Relaxed structures: amorphous SiO2/HfO2 with an oxide layer of 75% V and 25% Ag

Each slab has the added oxide between SiO2 below and HfO2 above. Learned potentials melted, quenched and relaxed it. DFT then relaxed only its middle, for up to 12 steps.

A slab (Ag2Hf24O112Si24V6), relaxed in r2SCAN:
168
Lattice="10.5 0 0 0 10.5 0 0 0 30" pbc="T T F"
O 3.967 4.629 5.36
O 3.258 1.998 5.595
O 1.226 3.705 5.652
O 4.621 7.228 5.693
Si 2.859 3.557 5.955
O 6.643 5.344 6.023
Si 5.016 5.669 6.107
O 9.648 1.973 6.424
O 9.304 4.615 6.403
O 6.356 9.007 6.358
O 3.869 9.921 6.412
O 8.404 7.239 6.461
Si 10.417 3.417 6.634
Si 4.815 8.59 6.627
O 8.76 9.915 6.585
Si 3.644 0.997 6.842
Si 8.084 5.656 6.788
Si 7.81 8.662 6.99
Si 8.967 0.831 7.372
O 5.014 1.647 7.431
O 2.965 3.715 7.567
O 4.716 5.544 7.685
O 7.546 1.38 7.931
O 2.458 1.23 7.984
O 0.539 3.223 8.153
O 4.599 8.04 8.156
O 2.336 6.853 8.341
O 8.011 5.58 8.416
Si 2.073 2.758 8.519
Si 6.07 1.26 8.578
Si 3.93 6.607 8.583
O 7.625 8.585 8.623
O 9.85 0.458 8.667
O 5.637 10.237 8.946
O 10.43 6.488 9.14
O 0.984 8.976 9.232
Si 1.226 7.387 9.4
Si 9.12 5.604 9.627
O 5.923 2.393 9.714
Si 6.611 9.174 9.748
Si 0.207 10.233 9.825
O 2.424 3.157 10.02
O 9.178 3.998 10.02
O 4.113 6.376 10.176
O 6.223 5.074 10.339
O 1.215 0.703 10.648
O 6.132 7.882 10.586
Si 5.915 3.549 10.835
O 1.653 7.147 10.918
O 7.205 10.219 10.86
Si 5.541 6.419 10.962
O 9.694 9.665 10.965
O 8.815 6.257 11.107
O 9.061 1.674 11.294
Si 8.738 3.251 11.409
Si 2.894 3.445 11.54
Si 8.572 0.149 11.575
O 4.505 3.521 11.608
O 7.163 3.264 11.813
O 2.256 4.817 12.087
Si 1.685 0.774 12.215
Si 1.772 6.342 12.296
O 2.391 2.206 12.436
O 2.717 10.056 12.484
O 9.475 4.119 12.571
Si 9.343 5.752 12.585
O 5.542 6.263 12.578
O 0.291 6.348 12.98
O 2.797 7.197 13.19
O 8.457 10.422 13.179
O 0.452 0.689 13.261
O 8.211 6.259 13.625
V 3.225 8.85 13.697
O 4.829 8.93 13.92
V 6.53 5.957 14.058
Si 9.787 0.026 14.165
Ag 6.58 10.067 14.509
O 6.411 4.448 14.697
O 10.141 9.088 14.715
O 2.418 9.138 15.133
O 5.699 1.563 15.273
O 9.282 1.008 15.363
O 6.193 6.783 15.475
O 2.253 6.595 15.851
Hf 0.758 8.015 15.952
O 10.025 6.498 16.11
O 10.326 3.302 16.401
V 10.109 1.698 16.766
O 4.136 4.809 16.766
Hf 6.121 5.077 16.847
O 1.068 0.941 16.866
V 5.683 1.321 16.864
O 6.995 0.08 17.075
O 4.232 0.419 17.196
V 2.773 5.739 17.201
O 7.97 4.496 17.405
Hf 9.911 5.081 17.427
O 6.022 2.951 17.565
O 1.074 8.834 17.723
O 1.494 4.806 17.762
Ag 4.747 8.469 17.806
O 8.756 8.84 17.934
O 9.266 1.587 18.34
O 6.07 6.471 18.261
Hf 2.48 0.233 18.382
O 3.046 6.971 18.422
V 7.658 9.909 18.642
O 2.611 2.113 18.764
O 10.089 6.612 18.822
Hf 7.613 3.127 19.131
O 6.659 1.137 19.314
O 9.499 4.112 19.397
Hf 10.355 8.641 19.352
O 6.45 9.067 19.47
O 3.839 10.096 19.72
O 0.899 10.381 19.718
O 3.904 4.827 19.953
O 6.745 4.521 20.104
O 8.881 9.994 20.09
Hf 2.805 3.222 20.331
Hf 6.385 6.431 20.258
Hf 9.967 1.243 20.422
Hf 2.87 6.421 20.394
Hf 5.404 0.387 20.578
O 1.429 4.913 20.632
Hf 10.057 5.628 20.554
O 8.224 7.035 20.828
O 0.958 7.513 20.805
O 4.511 2.143 20.927
O 8.3 2.276 20.913
O 4.632 7.331 20.927
O 1.041 2.317 20.983
O 2.853 0.911 22.561
O 6.35 0.913 22.559
O 9.848 0.911 22.556
O 2.852 6.162 22.56
O 6.346 6.162 22.561
O 9.851 6.161 22.557
O 2.854 3.438 22.752
O 6.347 3.439 22.754
O 9.852 3.437 22.752
O 2.853 8.688 22.753
O 6.349 8.69 22.751
O 9.851 8.688 22.752
Hf 1.103 2.323 23.04
Hf 4.6 2.321 23.044
Hf 8.1 2.323 23.041
Hf 1.101 7.574 23.038
Hf 4.601 7.571 23.042
Hf 8.1 7.574 23.041
Hf 2.853 4.908 24.143
Hf 6.35 4.907 24.145
Hf 9.852 4.908 24.14
Hf 2.853 10.157 24.144
Hf 6.351 10.159 24.143
Hf 9.852 10.161 24.141
O 1.097 0.954 24.514
O 4.605 0.952 24.52
O 8.103 0.953 24.516
O 1.098 6.202 24.51
O 4.601 6.201 24.517
O 8.102 6.199 24.511
O 1.104 3.76 24.567
O 4.599 3.758 24.575
O 8.1 3.759 24.567
O 1.103 9.012 24.565
O 4.602 9.009 24.57
O 8.1 9.01 24.567

A slab (Ag2Hf24O112Si24V6), relaxed in r2SCAN:
168
Lattice="10.5 0 0 0 10.5 0 0 0 30" pbc="T T F"
O 2.502 4.258 5.295
O 5.231 5.897 5.517
O 10.445 3.09 5.713
Si 3.899 4.96 5.944
O 7.493 2.953 6.138
O 7.966 6.501 6.173
Si 1.437 3.488 6.308
O 4.702 3.563 6.272
Si 9.06 3.06 6.654
Si 6.396 6.218 6.661
O 0.376 6.528 6.686
O 3.147 6.063 6.917
O 2.119 2.193 6.972
Si 6.14 3.351 7.021
Si 9.309 6.097 7.056
O 9.16 4.525 7.298
O 5.918 7.503 7.516
O 6.425 4.864 7.598
Si 1.668 5.991 7.607
O 9.197 1.808 7.687
O 1.319 4.409 7.668
O 5.834 2.175 8.091
O 3.481 0.656 8.337
O 5.696 10.062 8.255
Si 2.323 1.757 8.524
O 9.209 6.753 8.505
Si 6.169 8.598 8.676
Si 5.029 0.92 8.755
O 7.749 8.847 8.867
O 0.892 1.212 9.046
O 1.892 6.64 9.087
Si 9.854 1.72 9.169
O 2.942 2.8 9.621
Si 8.687 7.759 9.623
O 9.898 3.173 9.784
O 5.355 8.313 10.034
O 9.214 0.655 10.225
O 4.968 1.265 10.349
O 9.895 8.58 10.294
Si 1.769 6.201 10.649
O 0.383 5.383 10.653
O 7.797 7.005 10.752
Si 3.743 2.188 10.92
O 3.158 5.437 10.942
Si 9.943 4.146 11.04
O 8.398 4.53 11.231
O 5.837 5.25 11.152
Si 9.761 9.942 11.168
O 3.292 9.401 11.279
Si 7.331 5.675 11.55
Si 4.772 8.783 11.459
O 2.684 1.358 11.794
Si 4.398 4.951 11.848
O 0.708 10.165 11.832
O 4.303 3.329 11.881
O 1.593 7.241 11.912
Si 2.285 10.343 12.15
O 4.818 7.435 12.317
O 8.594 9.629 12.296
O 5.741 9.884 12.285
O 0.071 3.526 12.382
O 7.373 5.857 13.177
O 9.791 6.903 13.18
V 7.153 9.581 13.289
O 4.263 5.329 13.427
Si 0.916 6.918 13.364
O 2.575 10.099 13.711
O 9.251 1.53 13.786
O 1.296 5.386 13.82
Si 0.266 4.1 13.888
O 6.691 8.088 13.879
Si 8.701 6.103 14.105
V 5.05 6.922 14.073
O 9.355 4.67 14.474
O 1.302 7.975 14.516
Ag 3.303 3.557 14.673
O 4.019 7.898 14.726
O 0.861 2.941 14.828
O 7.492 10.19 14.854
Si 1.746 9.482 14.971
V 10.167 1.518 15.102
O 0.459 10.398 15.239
O 8.423 6.961 15.428
O 5.438 5.951 15.549
O 3.689 1.697 15.848
V 7.884 8.602 15.93
O 2.689 9.559 16.322
O 9.226 1.869 16.4
Ag 7.078 1.594 16.731
V 3.804 0.415 16.837
O 6.542 8.388 16.831
V 4.752 5.077 16.907
O 9.079 9.078 16.938
O 3.104 4.567 16.989
O 5.794 3.779 17.112
O 5.425 0.046 17.163
O 4.951 5.874 18.409
O 3.274 0.719 18.471
O 0.634 2.744 18.819
O 0.577 5.234 18.771
O 0.63 10.497 18.836
O 7.763 10.474 18.787
O 7.722 2.725 18.932
Hf 2.263 3.986 18.931
O 7.789 5.213 18.882
O 0.738 8.013 18.879
O 4.147 8.425 18.893
Hf 6.122 9.206 18.857
O 7.768 7.974 18.981
O 4.19 3.168 19.104
Hf 2.299 9.345 19.23
Hf 9.461 9.292 19.15
Hf 6.104 4.037 19.251
Hf 9.451 4.049 19.267
O 5.685 0.305 20.119
O 2.659 5.565 20.141
Hf 7.628 1.305 20.347
Hf 0.734 6.619 20.318
Hf 4.287 6.845 20.324
Hf 0.648 1.377 20.359
Hf 4.079 1.556 20.359
Hf 7.737 6.604 20.407
O 9.4 0.233 20.644
O 2.438 0.22 20.712
O 5.906 5.512 20.665
O 9.5 5.47 20.711
O 2.318 2.813 20.768
O 9.457 2.759 20.835
O 2.45 8 20.83
O 9.512 8.002 20.811
O 5.968 8.081 20.754
O 5.978 2.718 20.857
O 0.692 1.625 22.483
O 4.189 1.625 22.483
O 7.691 1.627 22.482
O 0.693 6.875 22.485
O 4.19 6.875 22.486
O 7.694 6.876 22.485
O 0.697 4.152 22.68
O 4.196 4.151 22.679
O 7.697 4.153 22.677
O 0.696 9.401 22.679
O 4.195 9.4 22.679
O 7.696 9.402 22.676
Hf 2.446 3.036 22.969
Hf 5.946 3.038 22.967
Hf 9.446 3.038 22.967
Hf 2.445 8.287 22.971
Hf 5.945 8.289 22.968
Hf 9.445 8.288 22.969
Hf 0.696 0.373 24.067
Hf 4.196 0.374 24.067
Hf 7.696 0.374 24.066
Hf 0.698 5.623 24.07
Hf 4.198 5.621 24.07
Hf 7.697 5.623 24.069
O 2.442 1.666 24.442
O 5.943 1.668 24.438
O 9.443 1.668 24.439
O 2.443 6.916 24.445
O 5.943 6.917 24.441
O 9.445 6.918 24.442
O 2.449 4.475 24.494
O 5.948 4.476 24.493
O 9.447 4.476 24.493
O 2.446 9.725 24.493
O 5.947 9.726 24.492
O 9.446 9.726 24.493

A slab (Ag2Hf24O112Si24V6), relaxed in r2SCAN:
168
Lattice="10.5 0 0 0 10.5 0 0 0 30" pbc="T T F"
O 4.016 4.548 5.476
O 9.2 5.596 5.548
O 1.372 5.433 5.595
O 5.059 8.904 5.557
O 6.581 5.103 5.682
O 3.246 7.139 5.655
O 7.426 7.683 5.721
O 5.934 2.507 5.84
O 7.062 10.428 5.794
O 8.515 2.015 5.943
O 2.529 9.743 5.934
O 0.161 3.307 6.116
Si 5.436 4.038 6.147
Si 2.9 5.617 6.063
Si 7.759 6.128 6.13
O 0.315 0.647 6.246
Si 3.629 8.592 6.227
Si 6.535 8.962 6.223
Si 0.003 4.905 6.269
Si 7.073 1.446 6.373
Si 9.963 1.967 6.646
Si 1.467 10.311 7.019
O 2.956 5.472 7.689
O 7.894 6.068 7.741
O 0.84 8.974 7.737
O 5.168 4.098 7.763
O 10.377 5.223 7.868
O 3.792 8.636 7.863
O 6.391 8.9 7.862
O 7.075 1.338 7.992
O 2.117 0.875 8.092
O 5.305 6.587 8.222
O 9.82 1.981 8.266
Si 4.356 5.309 8.487
O 4.625 1.343 8.571
Si 5.158 8.145 8.604
Si 9.157 5.873 8.721
Si 0.082 8.674 9.145
Si 6.101 1.598 9.239
O 9.661 7.348 9.195
Si 3.189 1.148 9.288
O 9.731 10.03 9.389
Si 9.833 1.125 9.624
O 6.507 3.044 9.884
O 8.643 4.867 9.892
O 4.046 5.253 10.058
O 5.046 8.273 10.19
O 3.176 2.457 10.283
O 1.161 8.514 10.336
O 3.041 10.389 10.296
O 6.119 0.5 10.428
O 0.623 1.566 10.522
O 8.586 1.454 10.572
Si 7.443 4.114 10.7
O 6.4 5.213 11.218
Si 2.105 9.454 11.235
Si 4.816 5.292 11.489
Si 4.668 8.233 11.77
Si 3.526 2.573 11.872
Si 5.866 0.456 12.03
O 8.058 3.434 12.044
Si 0.825 1.371 12.14
Si 8.444 1.868 12.139
O 3.111 8.549 12.083
O 4.609 1.456 12.345
O 4.131 4.031 12.272
O 4.736 6.697 12.29
O 1.231 10.315 12.293
O 5.564 9.414 12.428
O 2.077 2.319 12.636
O 7.23 0.99 12.761
O 9.899 1.685 12.855
O 4.015 10.367 14.937
O 6.067 8.338 14.964
O 1.349 0.507 15.147
Ag 2.463 2.501 15.191
Ag 2.501 8.524 15.253
O 1.737 6.398 15.724
O 9.337 0.444 16.189
O 6.361 0.787 16.241
V 4.721 0.204 16.361
O 6.996 6.257 16.415
V 0.521 0.308 16.548
V 6.164 7.849 16.454
O 3 4.097 16.663
O 5.579 3.793 16.779
O 4.686 6.753 16.921
V 1.892 5.399 17.007
O 3.843 1.464 17.14
O 0.831 9.215 17.213
O 7.473 8.799 17.303
O 4.735 9.182 17.295
O 0.438 4.6 17.408
V 5.903 5.266 17.412
Hf 7.841 0.325 17.479
O 0.892 1.633 17.634
Hf 4.042 3.12 18.352
O 2.218 6.583 18.434
O 4.573 5.119 18.749
Hf 3.91 7.775 18.677
O 8.701 1.87 18.762
O 6.968 4.905 18.782
Hf 0.418 3.119 18.949
O 9.347 7.248 19.013
O 9.305 9.815 18.958
O 5.898 7.457 19.122
O 6.534 10.377 19.088
O 6.011 2.583 19.191
O 2.306 3.814 19.184
Hf 0.52 8.445 19.156
O 2.505 9.224 19.225
O 9.21 4.152 19.415
Hf 7.665 8.37 19.478
V 7.615 3.168 19.68
O 3.81 1.616 19.886
O 0.644 1.582 20.33
Hf 2.436 0.266 20.543
Hf 2.435 5.466 20.509
Hf 5.768 5.78 20.49
O 0.794 6.888 20.546
O 3.916 6.938 20.541
Hf 9.336 0.566 20.57
Hf 5.696 0.833 20.558
Hf 9.498 5.852 20.552
O 7.644 6.802 20.827
O 7.63 1.808 20.948
O 0.539 9.628 20.916
O 0.623 4.406 20.982
O 7.39 4.269 21.062
O 4.194 4.424 21.092
O 7.831 9.603 21.089
O 4.247 9.918 21.066
O 2.394 0.329 22.672
O 5.897 0.328 22.67
O 9.393 0.328 22.675
O 2.395 5.577 22.66
O 5.897 5.578 22.66
O 9.395 5.577 22.659
O 2.395 3.048 22.859
O 5.892 3.049 22.86
O 9.393 3.05 22.861
O 2.395 8.303 22.864
O 5.893 8.302 22.863
O 9.395 8.302 22.865
Hf 0.645 4.163 23.141
Hf 4.144 4.162 23.144
Hf 7.643 4.164 23.142
Hf 0.645 9.416 23.157
Hf 4.145 9.415 23.154
Hf 7.644 9.416 23.155
Hf 2.394 6.824 24.246
Hf 5.893 6.825 24.246
Hf 9.394 6.823 24.247
Hf 2.394 1.579 24.254
Hf 5.894 1.577 24.253
Hf 9.393 1.581 24.256
O 0.645 0.283 24.631
O 4.148 0.281 24.628
O 7.642 0.282 24.631
O 0.644 5.529 24.616
O 4.145 5.528 24.617
O 7.647 5.529 24.616
O 0.644 2.725 24.671
O 4.142 2.723 24.674
O 7.642 2.725 24.672
O 0.644 7.969 24.675
O 4.143 7.969 24.676
O 7.642 7.969 24.675

A slab (Ag2Hf24O112Si24V6), relaxed in r2SCAN:
168
Lattice="10.5 0 0 0 10.5 0 0 0 30" pbc="T T F"
O 6.726 3.791 5.349
O 4.233 2.712 5.419
O 1.91 1.123 5.808
O 9.252 4.657 5.845
Si 5.255 3.833 6.034
O 4.84 5.424 6.013
O 0.233 6.815 6.162
O 0.331 9.541 6.184
Si 3.357 1.663 6.335
Si 7.985 3.82 6.377
O 4.16 0.255 6.563
O 8.543 8.26 6.637
O 8.288 2.269 6.695
Si 10.364 5.351 6.8
Si 10.164 8.204 6.797
Si 1.011 0.326 6.91
O 1.026 4.237 6.943
O 6.202 9.382 7.036
O 4.175 7.852 7.169
Si 4.406 6.244 7.378
Si 4.647 9.438 7.416
O 10.489 1.35 7.615
O 2.946 2.609 7.616
O 5.408 3.419 7.63
Si 7.622 9.087 7.69
O 7.623 4.59 7.767
O 3.037 5.492 7.769
Si 8.918 1.454 7.933
Si 2.288 4.052 7.944
O 8.337 10.475 8.027
O 1.908 10.267 8.134
O 9.9 5.67 8.332
O 10.433 8.205 8.411
Si 6.268 4.406 8.62
O 5.475 5.844 8.587
O 4.267 9.809 8.957
O 7.386 8.302 9.075
O 8.599 2.178 9.331
Si 10.288 6.881 9.338
O 2.077 4.069 9.544
Si 2.771 10.18 9.465
O 6.366 3.896 10.155
O 1.05 6.389 10.197
O 2.456 1.055 10.36
O 10.235 0.531 10.529
O 9.213 7.196 10.502
Si 7.661 7.612 10.485
O 1.872 9.295 10.535
Si 2.088 5.261 10.67
Si 9.048 1.628 10.837
O 6.794 6.304 10.763
O 3.421 6.15 10.994
Si 1.201 0.202 11.112
O 7.731 0.89 11.471
Si 6.56 4.88 11.467
O 7.196 8.636 11.625
Ag 3.522 2.748 11.708
O 9.599 2.653 11.957
O 1.877 4.318 11.977
O 5.34 1.819 12.355
O 5.216 4.955 12.374
O 7.757 4.542 12.452
Si 4.134 6.177 12.469
O 1.159 0.359 12.679
O 4.914 7.597 12.737
V 6.658 1.042 12.867
Si 6.31 8.414 12.958
O 6.157 9.921 13.524
Hf 8.975 3.57 13.631
O 3.048 5.825 13.622
O 0.197 4.882 13.776
O 7.565 2.074 13.876
O 1.683 2.647 13.93
V 1.786 4.454 13.879
O 7.244 7.513 13.948
Si 1.593 1.032 14.08
O 3.058 0.458 14.413
O 9.955 7.917 14.959
O 0.488 0.416 15.134
O 8.562 5.357 15.108
V 8.449 7.065 15.122
O 9.709 2.623 15.414
O 2.058 4.623 15.648
O 5.359 1.081 15.665
V 3.713 0.66 16.096
Hf 0.636 9.082 16.196
O 2.699 9.347 16.293
O 8.38 0.474 16.5
V 9.813 1.39 16.615
O 2.904 1.914 16.612
O 7.852 7.62 16.59
O 2.277 7.01 16.707
Ag 9.786 4.884 16.91
Si 2.398 5.369 17.056
Hf 6.433 0.571 17.254
Si 3.081 8.218 17.43
O 0.424 0.148 17.557
O 3.877 5.138 17.646
O 4.464 0.022 17.739
O 10.477 8.146 17.785
O 9.59 2.404 17.991
O 4.531 7.853 17.986
O 1.169 5.137 18.093
O 6.43 2.216 18.188
Hf 8.555 7.77 18.531
O 6.577 9.561 18.727
O 6.74 6.352 18.811
O 2.461 8.861 18.816
Hf 4.673 6.096 19.222
O 9.345 6.07 19.206
O 9.15 9.61 19.268
O 1.433 2.583 19.395
Hf 0.649 9.641 19.584
Hf 4.416 9.559 19.579
O 4.008 2.703 19.901
O 2.849 6.185 19.926
Hf 9.718 2.535 19.986
Hf 0.914 5.976 19.989
Hf 6.322 2.587 20.094
O 8.057 3.774 20.114
O 2.777 0.364 20.262
O 8.045 1.319 20.329
V 2.579 2.079 20.447
Hf 7.617 5.737 20.422
O 5.639 4.594 20.54
O 7.941 7.824 20.55
Hf 7.532 9.872 20.456
O 5.551 0.575 20.63
O 0.383 7.874 20.595
O 5.002 7.914 20.594
O 0.1 0.795 20.694
O 0.098 4.272 20.749
O 1.437 2.552 22.31
O 6.686 2.554 22.31
O 1.434 6.042 22.312
O 6.685 6.045 22.312
O 1.432 9.543 22.308
O 6.682 9.548 22.306
O 4.159 2.545 22.51
O 9.407 2.546 22.504
O 4.157 6.042 22.511
O 9.407 6.045 22.508
O 4.154 9.54 22.504
O 9.405 9.546 22.498
Hf 0.02 0.796 22.79
Hf 5.268 0.792 22.792
Hf 0.023 4.295 22.794
Hf 5.273 4.294 22.798
Hf 0.019 7.795 22.791
Hf 5.268 7.792 22.794
Hf 2.684 2.542 23.897
Hf 7.934 2.544 23.894
Hf 2.683 6.04 23.899
Hf 7.934 6.045 23.897
Hf 2.682 9.539 23.895
Hf 7.933 9.544 23.89
O 1.386 0.796 24.264
O 3.827 0.787 24.317
O 6.637 0.798 24.263
O 9.079 0.792 24.315
O 1.389 4.295 24.272
O 3.832 4.29 24.324
O 6.64 4.298 24.273
O 9.082 4.293 24.317
O 1.386 7.792 24.267
O 3.827 7.792 24.322
O 6.638 7.799 24.265
O 9.079 7.798 24.316

A slab (Ag2Hf24O112Si24V6), relaxed in r2SCAN:
168
Lattice="10.5 0 0 0 10.5 0 0 0 30" pbc="T T F"
O 2.177 1.953 5.097
O 4.917 3.121 5.359
O 10.025 1.533 5.515
O 7.594 2.522 5.611
O 1.139 9.95 5.617
O 7.888 10.375 5.744
Si 1.027 1.058 5.875
Si 3.613 2.255 5.87
O 4.228 0.771 6.044
O 7.317 7.693 6.141
Si 8.544 1.323 6.16
Si 6.32 3.353 6.196
O 6.665 4.953 6.203
O 0.892 7.412 6.356
O 9.104 5.886 6.477
O 3.289 8.769 6.495
O 0.946 4.78 6.698
Si 1.653 8.799 6.664
Si 7.343 9.203 6.744
Si 7.544 6.204 6.784
Si 0.102 6.146 7.005
Si 4.272 9.977 7.013
O 5.803 9.532 7.136
O 3.107 3.1 7.17
O 1.308 1.248 7.481
O 6.145 2.661 7.674
Si 2.081 4.221 7.705
O 8.712 1.345 7.804
O 8.376 9.32 8.024
O 3.034 5.487 8.061
O 1.35 9.315 8.206
O 3.615 0.023 8.398
O 7.179 6.339 8.362
Si 2.012 0.276 8.592
O 10.498 6.438 8.585
Si 8.544 0.18 8.928
O 5.31 4.599 8.985
O 1.506 3.643 9.108
Si 6.159 3.245 9.187
Si 5.919 6.066 9.331
O 4.638 7.055 9.3
O 7.082 0.429 9.52
Si 3.284 6.167 9.541
O 7.575 3.828 9.858
O 9.653 0.049 10.039
O 1.675 0.717 10.089
Si 0.451 6.593 10.113
O 2.013 7.036 10.055
O 5.465 2.197 10.261
Si 0.851 3.661 10.588
Si 6.156 0.815 10.749
O 0.22 5.129 10.747
O 10.33 2.445 10.769
O 3.586 5.186 10.834
Si 0.258 0.857 10.941
O 6.441 5.969 10.854
O 10.097 7.55 11.105
Si 7.459 4.76 11.235
O 5.334 9.946 11.19
O 1.873 3.602 11.855
O 7.105 0.754 12.13
O 8.56 5.623 12.055
O 7.79 8.272 12.108
O 6.874 3.613 12.21
Si 3.031 4.649 12.258
Si 9.014 7.188 12.271
O 0.327 0.372 12.417
V 6.609 9.558 12.411
O 2.776 5.945 13.212
O 3.954 3.725 13.254
Ag 1.635 9.688 13.469
O 3.543 0.98 13.777
Si 6.919 3.347 13.775
O 9.576 7.301 13.798
O 5.947 9.358 13.834
O 5.856 2.251 14.345
O 8.373 2.953 14.32
V 4.095 2.368 14.367
O 6.53 4.814 14.368
O 2.858 8.358 14.635
V 3.32 6.769 14.727
O 5.13 6.999 15.119
O 8.088 0.579 15.328
Ag 4.327 9.915 15.419
V 9.95 7.738 15.508
O 0.44 8.977 15.499
Si 8.448 2.136 15.713
V 6.204 5.784 15.73
O 3.471 2.523 15.991
O 2.695 6.044 16.052
O 9.894 2.304 16.367
O 8.53 8.434 16.356
O 0.173 6.48 16.464
O 7.632 6.047 16.62
V 7.698 9.955 16.603
O 6.108 9.656 16.687
O 7.353 2.706 16.78
O 5.217 4.944 16.773
O 8.17 0.407 17.974
Hf 3.011 2.303 17.963
O 4.718 1.148 18.147
O 1.317 1.182 18.145
O 1.578 3.835 18.097
Hf 10.373 2.661 18.205
Hf 0.99 5.823 18.21
Hf 6.146 2.668 18.348
O 9.699 4.548 18.477
Hf 8.157 5.848 18.633
O 2.944 6.567 18.702
O 4.312 3.639 18.755
Hf 4.804 5.588 18.762
O 6.313 7.025 18.812
O 9.89 7.071 18.797
O 6.701 4.48 19.013
O 2.928 9.539 19.346
O 10.014 9.733 19.599
O 6.417 9.739 19.659
Hf 4.601 0.066 19.945
Hf 1.286 0.114 19.951
Hf 8.23 0.151 20.006
O 9.828 1.842 19.986
O 2.952 1.608 20.107
O 6.638 1.807 20.05
Hf 2.881 7.645 20.502
O 1.155 6.163 20.571
Hf 9.989 7.847 20.625
Hf 6.447 7.884 20.635
O 4.636 6.061 20.712
O 8.178 6.242 20.677
O 1.278 8.749 21.033
O 4.598 8.675 20.975
O 8.22 8.819 21.039
O 1.205 3.479 21.624
O 4.706 3.446 21.677
O 8.213 3.518 21.663
O 1.127 0.927 21.844
O 4.754 0.89 21.829
O 8.23 0.987 21.897
Hf 2.952 2.493 22.046
Hf 6.476 2.52 22.079
Hf 9.942 2.513 22.065
O 2.932 6.917 22.468
O 6.434 6.916 22.463
O 9.946 6.913 22.467
Hf 1.204 5.379 22.667
Hf 4.704 5.383 22.665
Hf 8.208 5.38 22.665
O 2.937 9.487 23.145
O 6.442 9.489 23.133
O 9.937 9.483 23.148
O 2.953 4.394 23.164
O 6.454 4.396 23.162
O 9.952 4.39 23.172
Hf 1.182 0.086 23.692
Hf 4.684 0.088 23.682
Hf 8.185 0.088 23.694
O 2.942 1.424 23.847
O 6.441 1.424 23.849
O 9.943 1.42 23.865
Hf 2.939 7.819 24.274
Hf 6.44 7.824 24.269
Hf 9.943 7.816 24.275
O 1.194 6.565 24.412
O 4.693 6.569 24.406
O 8.193 6.571 24.403
O 1.189 9.006 24.994
O 4.695 9.01 24.985
O 8.183 9.009 24.994
